Relaxed structures: Pnma Pt2Ge3(100) on I4/mmm Pt2Si(101)

2 cells of Pt2Ge3(100) on 3 of Pt2Si(101), with [011] along [1-3-1]; the film is strained by +1.7% and −2.7% in the plane and +0.7% along its normal. The learned potential PET-MAD placed the film on the substrate, for up to three pairs of terminations. DFT then relaxed up to 6 Å on each side of the interface, with the rest of the substrate held and the rest of the film rigid, and the same atoms of each slab alone.

The interface (24 Ge, 40 Pt and 12 Si atoms), relaxed in r2SCAN+rVV10:
76
Lattice="5.9068 3.5694 0 -5.9068 3.5694 0 0 0 43.2" pbc="T T F"
Pt -1.972 1.586 7.615
Pt 1.966 1.586 7.615
Pt -0.003 5.156 7.615
Si -0.002 0.376 8.095
Si -1.97 3.946 8.095
Si 1.967 3.946 8.095
Pt -3.939 2.788 9.055
Pt -0.002 2.788 9.055
Pt 3.936 2.788 9.055
Pt -0.001 0.417 10.631
Pt -1.97 3.987 10.631
Pt 1.968 3.987 10.631
Si -3.939 2.768 11.463
Si -0.001 2.768 11.463
Si 3.937 2.768 11.463
Pt -1.969 1.553 12.268
Pt 1.969 1.553 12.268
Pt 0 5.122 12.268
Pt -3.938 2.639 13.911
Pt 0 2.639 13.911
Pt 3.938 2.639 13.911
Si -1.984 1.416 14.722
Si 1.982 1.414 14.715
Si 0 4.973 14.716
Pt -0.011 0.195 15.53
Pt 1.974 3.757 15.548
Pt -1.964 3.756 15.553
Pt 1.971 1.353 17.138
Pt 0.007 4.915 17.146
Pt -1.999 1.393 17.176
Si -0.024 0.139 17.94
Si -2.027 3.712 18.079
Si 1.99 3.773 18.095
Pt 3.897 2.49 18.704
Pt 0.047 2.578 18.676
Pt -4.04 2.491 18.854
Pt -0.242 0.343 20.348
Pt -2.022 3.192 20.521
Ge 0.732 2.538 21.04
Ge -1.694 5.519 21.148
Ge 1.466 6.244 21.567
Ge 3.915 4.696 21.873
Pt 0.031 4.37 22.629
Pt 2.551 2.815 22.723
Ge -4.183 4.156 23.621
Ge -1.219 2.394 23.802
Ge -1.227 6.03 24.209
Ge 1.729 4.359 24.48
Pt -0.073 0.832 25.386
Pt -3.086 2.769 25.432
Pt 2.5 2.143 25.632
Pt -0.453 3.927 25.632
Ge 3.571 4.126 26.693
Ge 0.617 5.911 26.693
Ge 0.701 2.486 27.358
Ge -2.252 4.271 27.358
Pt -0.412 0.414 28.332
Pt -3.365 2.199 28.332
Ge 1.465 3.768 29.354
Ge -1.488 5.553 29.354
Ge -1.489 1.984 29.94
Ge -4.443 3.768 29.94
Pt 2.543 2.195 30.942
Pt -0.41 3.98 30.942
Ge 3.677 4.25 31.942
Ge 0.724 6.035 31.942
Ge 0.621 2.322 32.628
Ge -2.332 4.106 32.628
Pt -0.432 0.345 33.705
Pt -3.385 2.13 33.705
Pt 2.849 2.723 33.818
Pt -0.105 4.508 33.818
Ge -1.194 2.453 34.926
Ge -4.148 4.238 34.926
Ge 1.7 4.149 35.59
Ge -1.253 5.933 35.59

The strained slab of Pnma Pt2Ge3(100) alone (24 Ge and 16 Pt atoms), relaxed in r2SCAN+rVV10:
40
Lattice="5.9068 3.5694 0 -5.9068 3.5694 0 0 0 28.8" pbc="T T F"
Pt -0.328 0.602 6.762
Ge -1.558 5.599 7.045
Ge 0.794 2.644 7.383
Pt -2.563 3.667 8.082
Ge 1.074 6.388 8.127
Ge 3.766 4.811 8.152
Pt 0.027 4.364 9.048
Pt 2.656 2.787 9.062
Ge -4.189 4.205 10.142
Ge -1.239 2.424 10.153
Ge -1.202 6.066 10.628
Ge 1.769 4.33 10.829
Pt -0.132 0.902 11.854
Pt -3.066 2.73 11.881
Pt 2.51 2.156 12.044
Pt -0.443 3.941 12.044
Ge 3.58 4.139 13.104
Ge 0.627 5.924 13.104
Ge 0.711 2.499 13.77
Ge -2.243 4.284 13.77
Pt -0.402 0.428 14.744
Pt -3.355 2.212 14.744
Ge 1.475 3.781 15.765
Ge -1.478 5.566 15.765
Ge -1.48 1.997 16.352
Ge -4.433 3.782 16.352
Pt 2.553 2.209 17.354
Pt -0.401 3.993 17.354
Ge 3.687 4.264 18.354
Ge 0.733 6.048 18.354
Ge 0.631 2.335 19.04
Ge -2.323 4.12 19.04
Pt -0.422 0.359 20.117
Pt -3.376 2.143 20.117
Pt 2.858 2.737 20.23
Pt -0.095 4.521 20.23
Ge -1.184 2.466 21.338
Ge -4.138 4.251 21.338
Ge 1.71 4.162 22.002
Ge -1.243 5.947 22.002

The interface (24 Ge, 40 Pt and 12 Si atoms), relaxed in r2SCAN+rVV10:
76
Lattice="5.9068 3.5694 0 -5.9068 3.5694 0 0 0 43.2" pbc="T T F"
Pt -1.972 1.586 7.592
Pt 1.966 1.586 7.592
Pt -0.003 5.156 7.592
Si -0.002 0.376 8.072
Si -1.97 3.946 8.072
Si 1.967 3.946 8.072
Pt -3.939 2.788 9.032
Pt -0.002 2.788 9.032
Pt 3.936 2.788 9.032
Pt -0.001 0.417 10.608
Pt -1.97 3.987 10.608
Pt 1.968 3.987 10.608
Si -3.939 2.768 11.44
Si -0.001 2.768 11.44
Si 3.937 2.768 11.44
Pt -1.969 1.553 12.245
Pt 1.969 1.553 12.245
Pt 0 5.122 12.245
Pt -3.938 2.639 13.887
Pt 0 2.639 13.887
Pt 3.938 2.639 13.887
Si -1.962 1.428 14.705
Si 1.944 1.405 14.707
Si 0.017 4.983 14.689
Pt -0.025 0.189 15.52
Pt 2.003 3.748 15.524
Pt -1.977 3.787 15.534
Pt -1.932 1.435 17.144
Pt 0.063 4.892 17.097
Pt 1.872 1.32 17.152
Si 0.012 0.146 18.049
Si -1.895 3.724 18.03
Si 1.892 3.66 17.985
Pt 3.926 2.529 18.392
Pt -3.898 2.502 18.799
Pt -0.091 2.39 19.191
Ge 1.023 4.399 20.421
Ge 3.915 2.572 20.719
Ge -4.848 4.062 20.817
Ge -2.141 2.501 20.881
Pt 2.72 4.114 22.187
Pt -0.074 5.742 22.173
Pt 0.178 2.737 22.295
Pt -2.837 4.509 22.334
Ge -0.901 0.783 23.287
Ge -3.846 2.632 23.543
Ge -1 4.185 24.024
Ge 1.949 2.424 24.051
Pt 3.126 4.452 25.03
Pt 0.054 6.303 25.026
Ge 1.188 1.116 26.048
Ge -1.766 2.901 26.048
Ge 4.144 2.896 26.629
Ge 1.191 4.681 26.629
Pt 0.112 2.684 27.651
Pt -2.842 4.468 27.651
Ge -1 0.611 28.626
Ge -3.953 2.396 28.626
Ge 2.035 2.542 29.295
Ge -0.918 4.327 29.295
Pt 3.108 4.524 30.353
Pt 0.154 6.309 30.353
Pt -0.171 2.175 30.568
Pt -3.125 3.96 30.568
Ge 3.861 2.377 31.613
Ge 0.908 4.162 31.613
Ge 0.978 0.725 32.289
Ge -1.975 2.51 32.289
Pt 2.829 4.021 33.277
Pt -0.124 5.806 33.277
Ge 1.729 2.044 34.264
Ge -1.224 3.829 34.264
Ge 4.655 3.699 34.966
Ge 1.701 5.484 34.966
Pt -0.205 2.168 35.62
Pt -3.159 3.952 35.62

The strained slab of Pnma Pt2Ge3(100) alone (24 Ge and 16 Pt atoms), relaxed in r2SCAN+rVV10:
40
Lattice="5.9068 3.5694 0 -5.9068 3.5694 0 0 0 28.8" pbc="T T F"
Ge 3.87 2.475 6.696
Ge 1.047 4.492 6.904
Ge -2.017 2.445 7.457
Ge 0.932 0.791 7.617
Pt -0.307 5.915 8.548
Pt 2.905 3.875 8.563
Pt 0.125 2.901 8.738
Pt -2.751 4.523 8.705
Ge -3.899 2.505 9.68
Ge -0.896 0.907 9.913
Ge 1.986 2.47 10.462
Ge -1 4.317 10.506
Pt 3.034 4.557 11.482
Pt 0.165 6.305 11.477
Ge 1.193 1.165 12.477
Ge -1.761 2.949 12.477
Ge 4.149 2.945 13.058
Ge 1.195 4.73 13.058
Pt 0.116 2.732 14.081
Pt -2.837 4.517 14.081
Ge -0.995 0.66 15.055
Ge -3.948 2.444 15.055
Ge 2.04 2.591 15.724
Ge -0.914 4.375 15.724
Pt 3.113 4.573 16.782
Pt 0.159 6.358 16.782
Pt -0.167 2.224 16.998
Pt -3.12 4.009 16.998
Ge 3.866 2.426 18.043
Ge 0.912 4.21 18.043
Ge 0.983 0.774 18.719
Ge -1.97 2.559 18.719
Pt 2.834 4.07 19.707
Pt -0.119 5.854 19.707
Ge 1.734 2.093 20.694
Ge -1.219 3.877 20.694
Ge 4.66 3.748 21.396
Ge 1.706 5.532 21.396
Pt -0.2 2.217 22.049
Pt -3.154 4.001 22.049
